Relaxed structures from a DFT study of the reaction O-H* + SiH(NMe2)3 → O-SiH(NMe2)2* + HNMe2 (first ligand exchange) on hydroxylated α-Al2O3(0001), with 15.3 bridging OH per nm²

They can include metastable forms and reference structures, such as a clean host or a free molecule. Learned potentials proposed many of the starting structures, and made any amorphous part.

A slab (Al49C4H33N2O84Si), relaxed in r2SCAN+rVV10 with the first 35 atoms held:
173
Lattice="12.5758 0 0 -6.2879 10.891 0 0 0 27.5" pbc="T T F"
Al 0.001 0 6
Al 8.085 1.556 6
Al 3.594 3.112 6
Al -0.897 4.668 6
Al 7.187 6.224 6
Al 2.696 7.78 6
Al -1.796 9.335 6
O 11.002 0.59 6.137
O 1.299 1.069 6.137
O 3.871 1.453 6.137
O 6.511 2.146 6.137
O 9.383 2.625 6.137
O -0.621 3.009 6.137
O 2.019 3.702 6.137
O 4.892 4.181 6.137
O 7.464 4.565 6.137
O -2.472 5.258 6.137
O 0.401 5.737 6.137
O 2.972 6.121 6.137
O 5.612 6.814 6.137
O -4.091 7.293 6.137
O -1.519 7.677 6.137
O 1.121 8.369 6.137
O 3.994 8.848 6.137
O 6.565 9.233 6.137
O -3.37 9.925 6.137
O -0.498 10.404 6.137
O 2.074 10.789 6.137
Al 5.391 1.038 7.002
Al 0.899 2.594 7.002
Al 8.984 4.149 7.002
Al 4.492 5.705 7.002
Al 0.001 7.261 7.002
Al -4.491 8.817 7.002
Al 3.594 10.373 7.002
Al 2.695 0.519 7.28
Al 10.781 2.075 7.28
Al 6.289 3.631 7.28
Al 1.798 5.187 7.282
Al -2.694 6.742 7.28
Al 5.39 8.299 7.282
Al 0.899 9.854 7.279
O 4.277 0.064 8.279
O 6.79 0.559 8.278
O 9.599 0.933 8.279
O -0.215 1.621 8.279
O 2.299 2.115 8.277
O 5.107 2.488 8.278
O 7.869 3.177 8.28
O 10.381 3.672 8.275
O 0.617 4.047 8.279
O 3.376 4.734 8.283
O 5.889 5.226 8.276
O 8.699 5.601 8.278
O -1.112 6.288 8.28
O 1.4 6.784 8.278
O 4.204 7.153 8.285
O 6.969 7.845 8.279
O -3.092 8.338 8.276
O -0.281 8.712 8.279
O 2.476 9.401 8.279
O 4.993 9.895 8.277
O -4.774 10.269 8.278
Al 3.595 3.11 9.15
Al -0.896 4.665 9.149
Al 7.185 6.222 9.149
Al -1.794 9.333 9.147
Al 0.002 0.001 9.152
Al 8.087 1.555 9.15
Al 2.693 7.781 9.152
Al 5.391 1.036 9.609
Al 0.899 2.596 9.613
Al 8.982 4.15 9.609
Al 4.482 5.706 9.617
Al 0 7.259 9.611
Al -4.494 8.819 9.609
Al 3.593 10.374 9.611
O 8.363 0.119 10.465
O 11.187 0.48 10.469
O 1.114 0.967 10.466
O 3.874 1.673 10.462
O 6.699 2.031 10.467
O 9.197 2.521 10.465
O -0.627 3.234 10.45
O 2.21 3.584 10.47
O 4.712 4.074 10.464
O 7.465 4.788 10.462
O -2.286 5.147 10.463
O 0.223 5.644 10.477
O 2.95 6.334 10.486
O 5.798 6.701 10.463
O 8.297 7.188 10.461
O -1.524 7.899 10.459
O 1.305 8.25 10.478
O 3.805 8.743 10.455
O 6.566 9.46 10.462
O -3.186 9.815 10.465
O -0.681 10.298 10.464
Al 2.697 0.519 11.386
Al 10.783 2.079 11.384
Al 6.297 3.629 11.382
Al 1.795 5.162 11.427
Al -2.701 6.739 11.377
Al 5.396 8.304 11.386
Al 0.904 9.849 11.384
Al 12.556 0.028 11.727
Al 8.066 1.572 11.723
Al 3.584 3.122 11.717
Al -0.91 4.69 11.715
Al 7.16 6.247 11.721
Al 2.685 7.783 11.718
Al -1.82 9.356 11.713
O 4.245 7.33 12.518
O 6.944 0.434 12.61
H 4.828 0.596 12.646
O 9.608 1.102 12.569
O -0.419 1.555 12.626
O 2.459 1.999 12.614
H 0.324 2.183 12.648
O 5.127 2.645 12.563
O 7.668 3.095 12.629
O -2.041 3.565 12.609
H 8.425 3.705 12.65
O 0.618 4.222 12.551
O 3.2 4.643 12.625
O 6.047 5.106 12.612
H 3.939 5.276 12.608
O 8.704 5.768 12.565
O -1.321 6.224 12.617
H -0.612 6.886 12.588
O 6.777 7.772 12.625
O -2.947 8.226 12.602
H 7.537 8.378 12.641
O -0.278 8.868 12.555
O 2.277 9.307 12.629
O 5.146 9.785 12.612
O -4.766 10.441 12.568
O -2.214 10.873 12.627
H 3.034 9.918 12.661
O 1.638 6.675 12.761
H 7.336 0.149 13.439
H 2.858 1.704 13.435
H -1.626 3.277 13.426
H 6.464 4.814 13.427
H -2.562 7.949 13.437
H 5.544 9.466 13.426
H 9.776 1.369 13.472
H 5.304 2.9 13.467
H 0.717 4.54 13.482
H 8.866 6.038 13.468
H 4.265 7.541 13.453
H -0.124 9.108 13.469
H -4.603 10.703 13.474
Si 1.609 6.741 14.389
H 0.636 7.772 14.825
H 2.671 4.021 14.924
H 4.201 5.462 14.855
N 0.969 5.236 15.028
H -0.982 5.997 15.202
H 5.164 6.888 15.217
N 3.079 7.213 15.167
H 4.073 9.064 15.409
C 4.225 6.368 15.458
H 1.251 3.253 15.63
C 1.819 4.19 15.581
H 2.317 9.128 15.565
H -0.788 4.319 15.71
C -0.314 5.308 15.717
C 3.194 8.521 15.787
H 4.268 6.09 16.52
H 2.173 4.422 16.595
H -0.215 5.619 16.768
H 3.298 8.442 16.878

A slab (Al49C4H33N2O84Si), relaxed in r2SCAN+rVV10 with the first 35 atoms held:
173
Lattice="12.5758 0 0 -6.2879 10.891 0 0 0 27.5" pbc="T T F"
Al 0.001 0 6
Al 8.085 1.556 6
Al 3.594 3.112 6
Al -0.897 4.668 6
Al 7.187 6.224 6
Al 2.696 7.78 6
Al -1.796 9.335 6
O 11.002 0.59 6.137
O 1.299 1.069 6.137
O 3.871 1.453 6.137
O 6.511 2.146 6.137
O 9.383 2.625 6.137
O -0.621 3.009 6.137
O 2.019 3.702 6.137
O 4.892 4.181 6.137
O 7.464 4.565 6.137
O -2.472 5.258 6.137
O 0.401 5.737 6.137
O 2.972 6.121 6.137
O 5.612 6.814 6.137
O -4.091 7.293 6.137
O -1.519 7.677 6.137
O 1.121 8.369 6.137
O 3.994 8.848 6.137
O 6.565 9.233 6.137
O -3.37 9.925 6.137
O -0.498 10.404 6.137
O 2.074 10.789 6.137
Al 5.391 1.038 7.002
Al 0.899 2.594 7.002
Al 8.984 4.149 7.002
Al 4.492 5.705 7.002
Al 0.001 7.261 7.002
Al -4.491 8.817 7.002
Al 3.594 10.373 7.002
Al 2.696 0.519 7.28
Al 10.78 2.075 7.281
Al 6.289 3.631 7.281
Al 1.797 5.188 7.281
Al -2.694 6.743 7.28
Al 5.391 8.299 7.281
Al 0.899 9.855 7.281
O 4.275 0.065 8.279
O 6.79 0.559 8.279
O 9.598 0.933 8.281
O -0.216 1.623 8.281
O 2.298 2.116 8.277
O 5.107 2.489 8.278
O 7.87 3.176 8.281
O 10.382 3.67 8.277
O 0.616 4.047 8.281
O 3.376 4.735 8.284
O 5.89 5.225 8.274
O 8.7 5.6 8.278
O -1.111 6.286 8.28
O 1.399 6.783 8.278
O 4.204 7.154 8.284
O 6.97 7.845 8.277
O -3.094 8.34 8.274
O -0.282 8.712 8.278
O 2.478 9.403 8.279
O 4.993 9.896 8.277
O -4.775 10.269 8.278
Al 3.596 3.11 9.149
Al -0.897 4.666 9.147
Al 7.185 6.221 9.146
Al 2.691 7.784 9.149
Al 0.002 0 9.151
Al 8.085 1.553 9.155
Al -1.795 9.333 9.153
Al 5.39 1.034 9.613
Al 0.899 2.595 9.611
Al 8.981 4.147 9.609
Al 4.484 5.708 9.615
Al 0 7.267 9.613
Al -4.491 8.819 9.607
Al 3.591 10.375 9.612
O -1.534 7.892 10.445
O 8.362 0.118 10.471
O 11.187 0.479 10.469
O 1.113 0.966 10.466
O 3.872 1.677 10.463
O 6.697 2.035 10.467
O 9.2 2.521 10.47
O -0.621 3.236 10.461
O 2.206 3.587 10.467
O 4.708 4.078 10.466
O 7.466 4.786 10.464
O -2.286 5.143 10.464
O 0.225 5.645 10.485
O 2.948 6.338 10.48
O 5.805 6.699 10.454
O 8.297 7.188 10.46
O 1.315 8.257 10.47
O 3.81 8.742 10.457
O 6.567 9.459 10.46
O -3.188 9.812 10.468
O -0.687 10.296 10.462
Al 2.698 0.516 11.385
Al 10.784 2.076 11.387
Al 6.292 3.628 11.383
Al 1.806 5.174 11.406
Al -2.701 6.742 11.37
Al 5.403 8.301 11.378
Al 0.893 9.851 11.403
Al 12.555 0.021 11.725
Al 8.067 1.573 11.73
Al 3.576 3.125 11.717
Al -0.916 4.689 11.715
Al 7.165 6.244 11.715
Al 2.692 7.797 11.715
Al -1.814 9.355 11.728
H -0.591 6.867 12.536
O 4.252 7.312 12.49
O -0.275 8.907 12.529
O 6.927 0.454 12.591
H 4.829 0.586 12.649
O 9.611 1.105 12.575
O -0.416 1.547 12.627
O 2.446 2.002 12.611
H 0.346 2.151 12.642
O 5.115 2.662 12.571
O 7.667 3.1 12.63
O -2.032 3.563 12.618
H 8.421 3.714 12.647
O 0.629 4.232 12.556
O 3.173 4.647 12.621
O 6.05 5.112 12.62
H 3.918 5.27 12.634
O 8.709 5.767 12.565
O -1.313 6.223 12.609
O 6.776 7.767 12.624
O -2.942 8.219 12.607
H 7.531 8.378 12.646
O 2.294 9.316 12.639
O 5.141 9.78 12.602
H 3.044 9.937 12.643
O -4.768 10.436 12.568
O -2.226 10.88 12.625
O 1.618 6.725 12.761
H 2.853 1.705 13.429
H -1.62 3.265 13.433
H 6.485 4.803 13.419
H 4.395 7.33 13.434
H -2.551 7.942 13.438
H -0.025 8.639 13.44
H 5.51 9.461 13.429
H 7.192 0.152 13.46
H 9.768 1.378 13.478
H 5.271 2.943 13.472
H 0.809 4.442 13.475
H 8.86 6.06 13.464
H -4.604 10.699 13.473
Si 1.623 6.75 14.389
H 1.094 5.447 14.873
H 3.543 8.946 14.923
N 0.465 7.94 14.975
H -1.084 6.516 15.06
H 1.662 9.66 15.061
H 4.807 5.594 15.2
N 3.142 6.894 15.192
H 4.957 7.954 15.286
H 3.242 4.807 15.412
C 3.889 8.098 15.512
C -0.743 7.402 15.597
H -1.54 8.156 15.555
C 0.867 9.179 15.628
C 3.816 5.697 15.666
H 0.012 9.864 15.657
H 3.825 8.354 16.579
H -0.592 7.144 16.655
H 1.209 9.026 16.661
H 3.957 5.728 16.755

A slab (Al49C4H33N2O84Si), relaxed in r2SCAN+rVV10 with the first 35 atoms held:
173
Lattice="12.5758 0 0 -6.2879 10.891 0 0 0 27.5" pbc="T T F"
Al 0.001 0 6
Al 8.085 1.556 6
Al 3.594 3.112 6
Al -0.897 4.668 6
Al 7.187 6.224 6
Al 2.696 7.78 6
Al -1.796 9.335 6
O 11.002 0.59 6.137
O 1.299 1.069 6.137
O 3.871 1.453 6.137
O 6.511 2.146 6.137
O 9.383 2.625 6.137
O -0.621 3.009 6.137
O 2.019 3.702 6.137
O 4.892 4.181 6.137
O 7.464 4.565 6.137
O -2.472 5.258 6.137
O 0.401 5.737 6.137
O 2.972 6.121 6.137
O 5.612 6.814 6.137
O -4.091 7.293 6.137
O -1.519 7.677 6.137
O 1.121 8.369 6.137
O 3.994 8.848 6.137
O 6.565 9.233 6.137
O -3.37 9.925 6.137
O -0.498 10.404 6.137
O 2.074 10.788 6.137
Al 5.39 1.038 7.002
Al 0.899 2.594 7.002
Al 8.984 4.149 7.002
Al 4.492 5.705 7.002
Al 0.001 7.261 7.002
Al -4.49 8.817 7.002
Al 3.594 10.373 7.002
Al 2.695 0.519 7.28
Al 10.781 2.075 7.281
Al 6.289 3.631 7.281
Al 1.797 5.187 7.282
Al -2.695 6.742 7.28
Al 5.39 8.299 7.282
Al 0.899 9.854 7.28
O 4.276 0.065 8.279
O 6.79 0.559 8.278
O 9.598 0.933 8.279
O -0.215 1.621 8.279
O 2.299 2.116 8.278
O 5.107 2.488 8.279
O 7.869 3.177 8.28
O 10.382 3.672 8.275
O 0.617 4.047 8.28
O 3.376 4.734 8.284
O 5.889 5.226 8.276
O 8.699 5.601 8.278
O -1.112 6.288 8.281
O 1.4 6.784 8.279
O 4.204 7.153 8.285
O 6.969 7.846 8.279
O -3.092 8.338 8.277
O -0.281 8.712 8.28
O 2.476 9.401 8.279
O 4.993 9.895 8.277
O -4.774 10.269 8.279
Al -0.896 4.665 9.149
Al 7.184 6.222 9.15
Al -1.794 9.333 9.147
Al 0.002 0 9.153
Al 8.088 1.555 9.151
Al 3.595 3.11 9.15
Al 2.693 7.781 9.151
Al 5.391 1.036 9.61
Al 0.899 2.596 9.613
Al 8.982 4.15 9.609
Al 4.482 5.706 9.617
Al 0 7.26 9.611
Al -4.495 8.819 9.61
Al 3.594 10.373 9.611
O 8.363 0.119 10.465
O 11.187 0.48 10.469
O 1.114 0.967 10.467
O 3.873 1.673 10.462
O 6.699 2.031 10.467
O 9.198 2.521 10.465
O -0.626 3.234 10.451
O 2.208 3.584 10.472
O 4.711 4.074 10.464
O 7.465 4.788 10.462
O -2.286 5.147 10.463
O 0.223 5.645 10.477
O 2.949 6.333 10.485
O 5.798 6.701 10.463
O 8.297 7.189 10.462
O -1.523 7.9 10.459
O 1.305 8.251 10.478
O 3.805 8.742 10.454
O 6.565 9.46 10.463
O -3.186 9.815 10.466
O -0.681 10.298 10.464
Al 2.697 0.518 11.387
Al 10.783 2.079 11.384
Al 6.297 3.629 11.382
Al 1.795 5.163 11.427
Al -2.701 6.739 11.377
Al 5.396 8.304 11.39
Al 0.905 9.849 11.384
Al 12.556 0.027 11.727
Al 8.067 1.572 11.723
Al 3.584 3.122 11.717
Al -0.912 4.691 11.714
Al 7.16 6.247 11.721
Al 2.686 7.783 11.717
Al -1.82 9.356 11.714
O 4.245 7.33 12.516
O 6.944 0.434 12.611
H 4.828 0.596 12.646
O 9.608 1.103 12.569
O -0.419 1.555 12.626
O 2.459 1.999 12.614
H 0.326 2.181 12.65
O 5.126 2.645 12.563
O 7.667 3.095 12.629
O -2.042 3.564 12.609
O 0.615 4.227 12.557
O 3.2 4.644 12.623
O 6.046 5.106 12.611
H 3.939 5.277 12.605
O 8.704 5.767 12.564
O -1.322 6.223 12.618
H -0.612 6.884 12.59
O 6.777 7.772 12.625
O -2.946 8.226 12.602
H 7.537 8.378 12.642
O -0.277 8.868 12.556
O 2.278 9.308 12.629
O 5.143 9.786 12.611
O -4.766 10.441 12.569
O -2.214 10.873 12.628
H 8.423 3.705 12.65
H 3.037 9.917 12.659
O 1.641 6.676 12.763
H 7.339 0.147 13.438
H 2.859 1.702 13.435
H -1.626 3.275 13.425
H 6.457 4.817 13.429
H -2.561 7.947 13.436
H 5.53 9.467 13.43
H 9.776 1.37 13.472
H 5.305 2.897 13.468
H 0.696 4.565 13.48
H 8.869 6.034 13.468
H 4.244 7.524 13.457
H -0.123 9.111 13.469
H -4.603 10.701 13.475
Si 1.621 6.749 14.391
H 4.178 5.403 14.84
H 0.677 7.804 14.83
H 2.603 3.991 14.876
N 0.949 5.266 15.04
N 3.118 7.192 15.143
H -0.95 6.128 15.298
H 5.183 6.786 15.252
C 1.764 4.168 15.547
C 4.22 6.297 15.458
H 2.422 9.131 15.545
H 1.162 3.252 15.566
H 4.178 8.968 15.551
H -0.86 4.406 15.665
C -0.323 5.359 15.745
C 3.239 8.468 15.826
H 4.219 6.002 16.516
H 2.133 4.35 16.565
H -0.195 5.577 16.815
H 3.237 8.351 16.919

A slab (Al49C4H33N2O84Si), relaxed in r2SCAN+rVV10 with the first 35 atoms held:
173
Lattice="12.5758 0 0 -6.2879 10.891 0 0 0 27.5" pbc="T T F"
Al 0.001 0 6
Al 8.085 1.556 6
Al 3.594 3.112 6
Al -0.897 4.668 6
Al 7.187 6.224 6
Al 2.696 7.78 6
Al -1.796 9.335 6
O 11.002 0.59 6.137
O 1.299 1.069 6.137
O 3.871 1.453 6.137
O 6.511 2.146 6.137
O 9.383 2.625 6.137
O -0.621 3.009 6.137
O 2.019 3.702 6.137
O 4.892 4.181 6.137
O 7.464 4.565 6.137
O -2.472 5.258 6.137
O 0.401 5.737 6.137
O 2.972 6.121 6.137
O 5.612 6.814 6.137
O -4.091 7.293 6.137
O -1.519 7.677 6.137
O 1.121 8.369 6.137
O 3.994 8.848 6.137
O 6.565 9.233 6.137
O -3.37 9.925 6.137
O -0.498 10.404 6.137
O 2.074 10.788 6.137
Al 5.39 1.038 7.002
Al 0.899 2.594 7.002
Al 8.984 4.149 7.002
Al 4.492 5.705 7.002
Al 0.001 7.261 7.002
Al -4.49 8.817 7.002
Al 3.594 10.373 7.002
Al 2.696 0.518 7.279
Al 10.78 2.075 7.281
Al 6.289 3.63 7.281
Al 1.797 5.188 7.282
Al -2.693 6.743 7.28
Al 5.389 8.3 7.283
Al 0.899 9.854 7.281
O 4.277 0.063 8.279
O 6.79 0.56 8.278
O 9.598 0.936 8.279
O -0.214 1.622 8.279
O 2.299 2.113 8.274
O 5.107 2.489 8.278
O 7.867 3.179 8.284
O 10.38 3.672 8.276
O 0.617 4.046 8.279
O 3.377 4.735 8.284
O 5.889 5.227 8.279
O 8.698 5.6 8.28
O -1.111 6.286 8.279
O 1.404 6.781 8.281
O 4.202 7.152 8.289
O 6.968 7.846 8.278
O -3.092 8.338 8.274
O -0.28 8.71 8.279
O 2.478 9.404 8.279
O 4.992 9.896 8.278
O -4.773 10.269 8.278
Al 3.594 3.108 9.144
Al -0.897 4.665 9.147
Al 7.183 6.226 9.144
Al 0.002 0 9.154
Al 8.088 1.554 9.155
Al 2.692 7.789 9.16
Al -1.793 9.33 9.152
Al 5.393 1.03 9.61
Al 0.896 2.591 9.609
Al 8.979 4.152 9.611
Al 4.483 5.709 9.615
Al 0.006 7.262 9.612
Al -4.491 8.823 9.607
Al 3.593 10.377 9.615
O -1.525 7.889 10.45
O 8.363 0.127 10.464
O 11.189 0.488 10.465
O 1.118 0.965 10.467
O 3.872 1.665 10.46
O 6.694 2.036 10.466
O 9.192 2.528 10.471
O -0.626 3.235 10.452
O 2.21 3.576 10.459
O 4.704 4.075 10.468
O 7.457 4.795 10.472
O -2.287 5.146 10.468
O 0.224 5.64 10.475
O 2.962 6.325 10.506
O 5.793 6.707 10.469
O 8.302 7.187 10.454
O 1.321 8.242 10.468
O 3.807 8.741 10.458
O 6.569 9.466 10.455
O -3.18 9.805 10.466
O -0.679 10.292 10.462
Al 2.702 0.497 11.385
Al 10.779 2.081 11.386
Al 6.284 3.631 11.371
Al 1.801 5.158 11.404
Al -2.696 6.739 11.374
Al 5.396 8.333 11.387
Al 0.911 9.846 11.388
Al -0.013 0.038 11.731
Al 8.058 1.584 11.733
Al 3.564 3.088 11.708
Al -0.903 4.685 11.715
Al 7.173 6.265 11.704
Al 2.7 7.771 11.742
Al -1.794 9.346 11.729
O 0.639 4.206 12.534
H -0.592 6.881 12.532
O -0.251 8.887 12.528
O 6.935 0.45 12.603
H 4.849 0.567 12.647
O 9.603 1.125 12.572
O -0.416 1.564 12.626
O 2.451 1.972 12.614
H 0.328 2.191 12.639
O 5.12 2.667 12.555
O 7.643 3.126 12.625
O -2.036 3.573 12.612
H 8.401 3.735 12.65
O 3.17 4.6 12.632
H 3.994 5.1 12.625
O 5.995 5.169 12.622
O 8.697 5.771 12.574
O -1.304 6.223 12.616
O 4.256 7.46 12.612
O 6.786 7.785 12.604
O -2.935 8.219 12.601
H 7.53 8.409 12.634
O 2.289 9.315 12.607
O 5.128 9.82 12.579
H 3.06 9.908 12.635
O -4.763 10.426 12.563
O -2.211 10.867 12.626
O 1.598 6.675 12.754
H 4.666 6.663 12.952
H 7.268 0.122 13.441
H 2.862 1.677 13.43
H -1.63 3.271 13.429
H 6.398 4.861 13.439
H -2.56 7.965 13.447
H 0.079 8.723 13.435
H 5.373 9.448 13.428
H 9.777 1.359 13.482
H 5.309 2.848 13.474
H 0.868 4.453 13.451
H 8.829 6.09 13.466
H -4.603 10.672 13.473
Si 1.618 6.689 14.387
H -0.963 5.189 14.818
H 2.985 6.911 14.895
H -1.257 7.181 15.004
N 0.662 8.033 14.998
N 1.127 5.163 15.074
H 2.368 9.25 15.162
H -0.285 3.641 15.327
H 2.029 3.287 15.371
H 3.144 4.656 15.391
C -0.209 4.73 15.456
H -1.179 8.864 15.545
C -0.665 7.894 15.578
H 0.843 10.038 15.592
C 2.15 4.33 15.694
C 1.41 9.101 15.656
H -0.438 4.95 16.507
H -0.643 7.565 16.626
H 1.583 8.894 16.722
H 2.086 4.358 16.79
